Relaxed structures from a DFT study of the (20-25) twin boundary in WC-type MoP

They can include metastable forms and reference structures, such as a clean host or a free molecule. Learned potentials proposed many of the starting structures, and made any amorphous part.

One form of the boundary (42 Mo and 42 P atoms), relaxed in r2SCAN:
84
Lattice="3.2352 0 0 -1.6176 15.3862 0 0 0 24.8985" pbc="T T T"
Mo 0.809 14.234 0.005
P 2.426 2.968 0.309
P 0.809 11.882 0.449
Mo 0.809 7.848 0.554
Mo 0.809 1.46 1.335
P 0.809 5.515 1.393
Mo -0.809 10.387 1.547
P -0.809 14.449 1.853
P -0.809 8.034 2.374
Mo 2.426 4.038 2.502
Mo 0.809 12.885 2.778
P 2.426 1.649 3.15
P 0.809 10.501 3.377
Mo 0.809 6.584 3.597
Mo 0.809 0.102 4.131
P 0.809 4.265 4.377
Mo -0.809 9.182 4.53
P -0.809 13.082 4.619
Mo 2.426 2.695 5.346
P 2.426 6.91 5.448
Mo 0.809 11.491 5.536
P 2.426 0.283 5.973
Mo 0.809 5.356 6.692
P -0.809 10.011 6.797
Mo -0.809 14.039 6.881
P 0.809 2.942 7.163
P 0.809 7.506 7.9
Mo 0.809 11.386 8.122
Mo 2.426 1.394 8.154
P 0.809 13.713 8.652
P 2.426 4.93 8.76
Mo -0.809 8.915 9.011
Mo -0.809 15.042 9.815
P -0.809 11.199 9.881
P 0.809 2.027 10.048
Mo 0.809 6.337 10.005
P 0.809 8.638 10.845
Mo 0.809 12.646 10.937
Mo 2.426 3.667 10.987
P 0.809 14.971 11.602
P 2.426 6.046 11.817
Mo -0.809 10.069 12.015
Mo 0.809 1.152 12.454
P -0.809 12.418 12.758
P 0.809 3.504 12.898
Mo 0.809 7.538 13.003
P 0.809 9.872 13.842
Mo 0.809 13.927 13.784
Mo 2.426 5 13.997
P 2.426 0.937 14.302
P 2.426 7.353 14.823
Mo -0.809 11.348 14.951
Mo 0.809 2.501 15.227
P -0.809 13.737 15.599
P 0.809 4.885 15.827
Mo 0.809 8.802 16.046
Mo 0.809 15.284 16.581
P 0.809 11.122 16.826
Mo 2.426 6.204 16.979
P 2.426 2.305 17.068
Mo -0.809 12.691 17.795
P -0.809 8.476 17.897
Mo 0.809 3.895 17.986
P -0.809 15.103 18.422
Mo 0.809 10.03 19.142
P 2.426 5.376 19.246
Mo 2.426 1.347 19.33
P 0.809 12.445 19.612
P 0.809 7.881 20.349
Mo 0.809 4 20.572
Mo -0.809 13.992 20.603
P 0.809 1.673 21.101
P -0.809 10.456 21.209
Mo 2.426 6.472 21.46
Mo 2.426 0.344 22.264
P 2.426 4.187 22.33
Mo 0.809 9.049 22.454
P 0.809 13.36 22.498
P 0.809 6.748 23.294
Mo 0.809 2.74 23.387
Mo -0.809 11.719 23.436
P 0.809 0.415 24.051
P -0.809 9.34 24.266
Mo 2.426 5.317 24.464

One form of the boundary (42 Mo and 42 P atoms), relaxed in r2SCAN:
84
Lattice="3.2352 0 0 -1.6176 15.3862 0 0 0 24.8942" pbc="T T T"
P 2.426 2.649 0.198
P 0.809 11.539 0.43
Mo 0.809 7.511 0.617
Mo 0.809 1.084 1.077
P 0.809 5.17 1.448
Mo -0.809 10.047 1.576
P -0.809 14.114 1.591
Mo 2.426 3.707 2.533
P -0.809 7.699 2.456
Mo 0.809 12.587 2.603
P 2.426 1.308 2.892
P 0.809 10.197 3.363
Mo 0.809 6.257 3.659
Mo -0.809 15.113 3.844
P -0.809 12.767 4.384
P 0.809 3.902 4.524
Mo -0.809 8.946 4.55
Mo 2.426 2.085 5.268
Mo 0.809 11.322 5.437
P 2.426 6.723 5.504
P 0.809 15.159 5.638
Mo -0.809 13.645 6.631
P -0.809 10.005 6.79
Mo 0.809 5.426 6.896
P 0.809 1.494 7.096
P 0.809 7.616 7.937
Mo 0.809 11.465 8.087
Mo 2.426 2.876 8.215
P 0.809 13.874 8.468
P 2.426 5.159 8.804
Mo -0.809 9.054 9.031
Mo 0.809 0.146 9.309
P -0.809 11.415 9.844
P 0.809 2.541 10
Mo 0.809 6.563 10.074
Mo 0.809 12.951 10.778
P 0.809 8.913 10.888
Mo 2.426 4.081 11.082
P 0.809 15.33 11.181
P 2.426 6.402 11.887
Mo -0.809 10.374 12.021
Mo 0.809 1.464 12.212
P -0.809 12.737 12.645
P 0.809 3.847 12.877
Mo 0.809 7.875 13.064
Mo 0.809 14.302 13.524
P 0.809 10.216 13.895
P 2.426 1.272 14.038
Mo 2.426 5.339 14.023
P 2.426 7.687 14.903
Mo 0.809 2.8 15.05
Mo -0.809 11.679 14.98
P -0.809 14.079 15.339
P 0.809 5.189 15.81
Mo 0.809 9.129 16.106
Mo 2.426 0.273 16.291
P 2.426 2.619 16.832
Mo 2.426 6.44 16.998
P 0.809 11.484 16.971
Mo -0.809 13.301 17.715
Mo 0.809 4.064 17.884
P -0.809 8.663 17.951
P 0.809 0.227 18.085
Mo 2.426 1.741 19.078
P 2.426 5.382 19.237
Mo 0.809 9.96 19.343
P 0.809 13.892 19.544
P 0.809 7.77 20.384
Mo 0.809 3.921 20.534
Mo -0.809 12.51 20.662
P 0.809 1.512 20.915
P -0.809 10.227 21.251
Mo 2.426 6.332 21.478
Mo 0.809 15.24 21.756
P 2.426 3.971 22.291
P 0.809 12.845 22.447
Mo 0.809 8.823 22.521
Mo 0.809 2.435 23.225
P 0.809 6.473 23.335
Mo -0.809 11.305 23.529
P 0.809 0.056 23.628
P -0.809 8.984 24.334
Mo 2.426 5.012 24.468
Mo 0.809 13.922 24.659

One form of the boundary (42 Mo and 42 P atoms), relaxed in r2SCAN:
84
Lattice="3.2352 0 0 -1.6176 15.3862 0 0 0 25.1156" pbc="T T T"
Mo 1.618 3.14 0.262
P 1.618 7.136 0.386
Mo 0 12.008 0.722
P 1.618 0.747 0.878
Mo 0 5.632 1.486
P 0 9.665 1.495
Mo 1.618 14.609 1.882
P 0 3.297 2.126
P 1.618 12.232 2.492
Mo 1.618 8.177 2.612
Mo 1.618 1.784 3.043
P 1.618 5.753 3.355
Mo 0 10.76 3.706
P 0 14.879 3.821
Mo 0 4.104 4.411
P 0 8.443 4.509
Mo 1.618 13.335 4.612
Mo 0 1.055 5.219
Mo 1.618 6.864 5.468
P 1.618 11.108 5.541
P 1.618 2.754 5.84
P 1.618 14.487 6.684
Mo 0 9.654 6.787
P 0 5.737 6.959
Mo 1.618 0.661 7.638
P 0 11.976 7.788
P 1.618 3.164 8.122
Mo 1.618 7.154 8.218
P 1.618 9.466 8.729
Mo 1.618 13.447 8.831
Mo 0 4.636 9.172
P 0 0.496 9.437
Mo 0 10.915 9.929
P 0 6.979 10.004
Mo 1.618 2.058 10.407
P 0 13.282 10.631
P 1.618 4.414 11.052
Mo 1.618 8.46 11.097
Mo 1.618 14.82 11.624
P 1.618 10.762 11.778
P 0 1.821 12.234
Mo 0 5.898 12.195
Mo 0 12.246 12.819
P 0 8.25 12.944
Mo 1.618 3.379 13.279
P 0 14.64 13.436
Mo 1.618 9.754 14.044
P 1.618 5.721 14.053
Mo 0 0.777 14.44
P 1.618 12.089 14.684
P 0 3.155 15.049
Mo 0 7.21 15.17
Mo 0 13.602 15.601
P 0 9.633 15.913
Mo 1.618 4.627 16.264
P 1.618 0.508 16.379
Mo 1.618 11.282 16.969
P 1.618 6.943 17.067
Mo 0 2.052 17.17
Mo 1.618 14.331 17.777
Mo 0 8.522 18.026
P 0 4.278 18.098
P 0 12.632 18.397
P 0 0.9 19.242
Mo 1.618 5.732 19.345
P 1.618 9.649 19.517
Mo 0 14.726 20.196
P 1.618 3.41 20.346
P 0 12.222 20.68
Mo 0 8.233 20.776
P 0 5.921 21.287
Mo 0 1.939 21.389
Mo 1.618 10.75 21.73
P 1.618 14.891 21.995
Mo 1.618 4.471 22.486
P 1.618 8.407 22.561
Mo 0 13.329 22.965
P 1.618 2.104 23.188
P 0 10.973 23.609
Mo 0 6.926 23.654
Mo 0 0.566 24.182
P 0 4.624 24.336
Mo 1.618 9.488 24.753
P 1.618 13.565 24.792

One form of the boundary (82 Mo and 82 P atoms), relaxed in r2SCAN:
164
Lattice="6.4705 0 0 1.6176 15.3862 0 0 0 24.7888" pbc="T T T"
P 2.408 2.906 0.183
P 5.642 2.914 0.18
Mo 4.012 7.806 0.441
Mo 7.26 7.801 0.447
P 4 11.839 0.385
P 7.248 11.839 0.381
Mo 0.783 1.387 1.189
Mo 4.028 1.384 1.19
P 4.011 5.45 1.275
P 0.785 5.457 1.279
Mo 5.635 10.315 1.439
Mo 2.394 10.319 1.465
P 2.397 14.413 1.754
P 5.643 14.42 1.76
P 2.398 7.963 2.271
P 5.635 7.955 2.259
Mo 2.367 3.974 2.389
Mo 5.646 3.983 2.394
Mo 4.017 12.837 2.645
Mo 7.26 12.836 2.645
P 2.411 1.572 3.029
P 5.644 1.608 3.055
P 4.02 10.435 3.261
P 7.252 10.427 3.27
Mo 0.783 6.499 3.485
Mo 4.009 6.516 3.471
Mo 0.786 0.056 4.039
Mo 4.044 0.089 4.051
P 3.983 4.176 4.232
P 0.753 4.166 4.373
Mo 2.409 9.121 4.42
Mo 5.632 9.101 4.404
P 2.408 12.99 4.447
P 5.647 13.075 4.427
Mo 2.376 2.589 5.234
Mo 5.55 2.654 5.283
P 5.645 6.841 5.335
P 2.388 6.855 5.342
Mo 4.149 11.47 5.386
Mo 7.146 11.474 5.394
P 2.4 0.234 5.93
P 5.696 0.289 6.12
Mo 3.996 5.284 6.5
Mo 0.76 5.382 6.617
P 2.426 10.031 6.648
P 5.655 9.974 6.666
Mo 2.429 13.837 6.67
Mo 5.667 13.867 6.68
P 3.868 2.901 7.016
P 0.813 7.486 7.769
P 4.049 7.466 7.765
Mo 4.041 11.404 7.975
Mo 7.298 11.399 7.973
Mo 5.743 2.089 8.189
P 5.729 4.637 8.521
P 7.299 13.744 8.458
P 4.055 13.769 8.473
P 2.425 4.852 8.611
Mo 2.437 8.908 8.857
Mo 5.671 8.899 8.86
Mo 2.418 15.191 9.548
Mo 5.707 15.182 9.552
P 2.439 11.228 9.735
P 5.672 11.225 9.719
Mo 0.818 6.288 9.842
Mo 4.076 6.264 9.829
P 4.061 2.149 9.944
P 0.948 2.155 9.91
P 4.06 8.635 10.676
P 7.295 8.642 10.678
Mo 7.289 12.711 10.749
Mo 4.066 12.706 10.753
Mo 2.476 3.735 10.886
Mo 5.711 3.7 10.938
P 7.308 15.04 11.348
P 4.068 15.051 11.324
P 2.453 6.105 11.638
P 5.687 6.066 11.659
Mo 2.445 10.102 11.849
Mo 5.686 10.109 11.842
Mo 0.838 1.194 12.285
Mo 4.077 1.189 12.292
P 2.446 12.472 12.575
P 5.68 12.48 12.578
P 0.841 3.548 12.776
P 4.088 3.547 12.779
Mo 0.828 7.586 12.841
Mo 4.077 7.581 12.835
Mo 4.06 14.003 13.584
Mo 7.305 13.999 13.583
P 4.077 9.937 13.669
P 7.303 9.929 13.673
Mo 2.454 5.071 13.834
Mo 5.694 5.067 13.86
P 5.691 0.973 14.148
P 2.445 0.966 14.154
P 2.453 7.431 14.654
P 5.69 7.423 14.665
Mo 2.442 11.403 14.788
Mo 5.721 11.412 14.783
Mo 4.071 2.549 15.04
Mo 0.828 2.55 15.039
P 2.444 13.778 15.449
P 5.677 13.814 15.424
P 0.836 4.959 15.665
P 4.068 4.952 15.656
Mo 4.079 8.87 15.866
Mo 7.305 8.887 15.88
Mo 4.044 15.298 16.445
Mo 7.302 15.33 16.433
P 4.105 11.21 16.626
P 2.441 2.312 16.821
P 5.68 2.396 16.842
Mo 2.456 6.285 16.799
Mo 5.679 6.266 16.814
P 7.335 11.22 16.767
Mo 5.712 12.797 17.628
P 2.443 8.545 17.729
P 5.7 8.531 17.736
Mo 2.538 12.733 17.677
Mo 0.942 3.912 17.789
Mo 3.939 3.916 17.78
P 5.688 15.152 18.324
P 2.392 15.098 18.514
Mo 4.092 10.102 18.894
P 5.662 5.355 19.043
Mo 7.328 10.004 19.011
Mo 2.421 1.519 19.075
Mo 5.659 1.549 19.064
P 2.433 5.412 19.06
P 4.22 12.485 19.41
P 4.039 7.92 20.16
P 7.275 7.9 20.163
Mo 0.79 3.987 20.368
Mo 4.047 3.982 20.37
Mo 2.345 13.297 20.583
P 0.79 1.642 20.852
P 4.033 1.617 20.867
P 2.359 10.75 20.915
P 5.663 10.534 21.006
Mo 2.417 6.487 21.254
Mo 5.651 6.478 21.252
Mo 2.381 0.204 21.946
Mo 5.67 0.195 21.943
P 2.416 4.162 22.113
P 5.649 4.158 22.129
Mo 4.012 9.122 22.224
Mo 7.27 9.098 22.237
P 4.027 13.237 22.338
P 7.14 13.231 22.305
Mo 0.8 2.675 23.143
Mo 4.022 2.68 23.147
P 0.793 6.745 23.072
P 4.028 6.751 23.07
Mo 2.377 11.686 23.333
Mo 5.612 11.652 23.28
P 0.78 0.347 23.743
P 4.02 0.336 23.719
P 5.635 9.281 24.033
P 2.402 9.321 24.053
Mo 2.403 5.277 24.236
Mo 5.643 5.284 24.243
Mo 4.011 14.197 24.687
Mo 7.25 14.192 24.679

The cleaved cell (42 Mo and 42 P atoms, net moment 2.2 μB), relaxed in r2SCAN:
84
Lattice="3.2352 0 0 -1.6176 15.3862 0 0 0 37.8985" pbc="T T F"
P 0.811 7.53 6.091
P 2.428 4.749 7.099
Mo -0.807 8.868 7.227
P -0.807 11.293 7.772
Mo -0.807 14.968 7.905
P 0.811 2.021 8.227
Mo 0.811 6.271 8.17
P 0.811 8.65 8.973
Mo 0.811 12.655 8.972
Mo 2.428 3.598 9.267
P 0.811 14.976 9.529
P 2.428 6.043 9.994
Mo -0.807 10.127 10.063
Mo 0.811 1.106 10.557
P -0.807 12.433 10.786
P 0.811 3.464 11.106
Mo 0.811 7.56 11.136
Mo 0.811 13.956 11.811
P 0.811 9.903 11.9
Mo 2.428 4.997 12.166
P 2.428 0.936 12.388
P 2.428 7.366 12.948
Mo -0.807 11.36 13.023
Mo 0.811 2.478 13.374
P -0.807 13.734 13.628
P 0.811 4.882 13.969
Mo 0.811 8.83 14.14
Mo 0.811 15.286 14.648
P 0.811 11.137 14.905
Mo 2.428 6.206 15.116
P 2.428 2.295 15.215
Mo -0.807 12.709 15.863
P -0.807 8.503 15.996
Mo 0.811 3.898 16.119
P -0.807 15.096 16.462
Mo 0.811 10.056 17.252
P 2.428 5.398 17.379
Mo 2.428 1.282 17.452
P 0.811 12.488 17.694
P 0.811 7.906 18.481
Mo -0.807 14.095 18.639
Mo 0.811 4.006 18.688
P 0.811 1.664 19.211
P -0.807 10.456 19.341
Mo 2.428 6.488 19.589
Mo 2.428 0.311 20.362
P 2.428 4.195 20.448
Mo 0.811 9.056 20.603
P 0.811 13.318 20.618
P 0.811 6.765 21.434
Mo 0.811 2.724 21.475
Mo -0.807 11.691 21.579
P 0.811 0.384 22.148
P -0.807 9.328 22.431
Mo 2.428 5.326 22.578
Mo 0.811 14.197 23.001
P 2.428 2.954 23.274
P 0.811 11.84 23.493
Mo 0.811 7.86 23.613
Mo 0.811 1.44 24.312
P 0.811 5.536 24.408
Mo -0.807 10.367 24.637
P -0.807 14.414 24.829
Mo 2.428 4.009 25.445
P -0.807 8.035 25.492
Mo 0.811 12.852 25.802
P 2.428 1.641 26.123
P 0.811 10.464 26.499
Mo 0.811 6.585 26.614
Mo 0.811 0.073 27.07
P 0.811 4.159 27.266
P -0.807 13.118 27.599
Mo -0.807 9.199 27.705
Mo 2.428 2.648 28.319
P 2.428 6.833 28.583
Mo 0.811 11.582 28.656
P 2.428 0.244 28.857
Mo 0.811 5.095 29.353
Mo -0.807 14.042 29.9
P -0.807 10.25 30.066
P 0.811 2.811 30.346
Mo 2.428 1.067 30.983
Mo 0.811 11.934 31.065
P 0.811 14.201 31.808
